Relaxed crystal structures

Mg3Al2B2 (P-6m2), relaxed in r2SCAN:
{"group": "P-6m2", "cell": {"a": 3.092, "c": 12.778}, "sites": [["B", "1c", "1/3", "2/3", 0], ["B", "1e", "2/3", "1/3", 0], ["Mg", "2g", 0, 0, 0.1301], ["Al", "2h", "1/3", "2/3", 0.3165], ["Mg", "1f", "2/3", "1/3", 0.5]]}

KMg2In4 (P4/mmm), relaxed in r2SCAN:
{"group": "P4/mmm", "cell": {"a": 4.415, "c": 10.652}, "sites": [["K", "1a", 0, 0, 0], ["In", "4i", 0, 0.5, 0.2845], ["Mg", "1b", 0, 0, 0.5], ["Mg", "1d", 0.5, 0.5, 0.5]]}

NaMg3In4 (P4/mmm), relaxed in r2SCAN:
{"group": "P4/mmm", "cell": {"a": 3.237, "c": 17.964}, "sites": [["Na", "1a", 0, 0, 0], ["In", "2h", 0.5, 0.5, 0.1383], ["Mg", "2g", 0, 0, 0.2575], ["In", "2h", 0.5, 0.5, 0.379], ["Mg", "1b", 0, 0, 0.5]]}

NaMg2In4 (P4/mmm), relaxed in r2SCAN:
{"group": "P4/mmm", "cell": {"a": 4.378, "c": 9.818}, "sites": [["Na", "1a", 0, 0, 0], ["In", "4i", 0, 0.5, 0.2641], ["Mg", "1b", 0, 0, 0.5], ["Mg", "1d", 0.5, 0.5, 0.5]]}

NaMgIn2 (P4/mmm), relaxed in r2SCAN:
{"group": "P4/mmm", "cell": {"a": 3.226, "c": 9.344}, "sites": [["Na", "1a", 0, 0, 0], ["In", "2h", 0.5, 0.5, 0.2669], ["Mg", "1b", 0, 0, 0.5]]}

Na3MgIn4 (P4/mmm), relaxed in r2SCAN:
{"group": "P4/mmm", "cell": {"a": 3.24, "c": 19.265}, "sites": [["Mg", "1a", 0, 0, 0], ["In", "2h", 0.5, 0.5, 0.1111], ["Na", "2g", 0, 0, 0.2401], ["In", "2h", 0.5, 0.5, 0.3705], ["Na", "1b", 0, 0, 0.5]]}

Na2MgIn4 (I4/mmm), relaxed in r2SCAN:
{"group": "I4/mmm", "cell": {"a": 3.272, "c": 32.748}, "sites": [["Mg", "2a", 0, 0, 0], ["In", "4e", 0, 0, 0.4355], ["Na", "4e", 0, 0, 0.1395], ["In", "4e", 0, 0, 0.2849]]}

Na2MgIn4 (R-3m), relaxed in r2SCAN:
{"group": "R-3m", "cell": {"a": 3.414, "c": 53.51}, "sites": [["Mg", "3a", 0, 0, 0], ["In", "6c", 0, 0, 0.1432], ["In", "6c", 0, 0, 0.2885], ["Na", "6c", 0, 0, 0.4278]]}

NaMgIn2 (P4/nmm), relaxed in r2SCAN:
{"group": "P4/nmm", "origin": 2, "cell": {"a": 3.255, "c": 18.715}, "sites": [["Mg", "2c", 0.25, 0.25, 0.0591], ["In", "2c", 0.25, 0.25, 0.8283], ["Na", "2c", 0.25, 0.25, 0.3057], ["In", "2c", 0.25, 0.25, 0.5617]]}

KMg2In4 (Cmmm), relaxed in PBE:
{"group": "Cmmm", "cell": {"a": 4.797, "b": 18.287, "c": 4.547}, "sites": [["K", "2c", 0.5, 0, 0.5], ["In", "4i", 0, 0.0823, 0], ["In", "4i", 0, 0.3138, 0], ["Mg", "4j", 0, 0.1913, 0.5]]}

Na2MgIn3 (P4/mmm), relaxed in PBE:
{"group": "P4/mmm", "cell": {"a": 3.285, "c": 14.448}, "sites": [["Mg", "1a", 0, 0, 0], ["In", "2h", 0.5, 0.5, 0.1515], ["Na", "2g", 0, 0, 0.3242], ["In", "1d", 0.5, 0.5, 0.5]]}
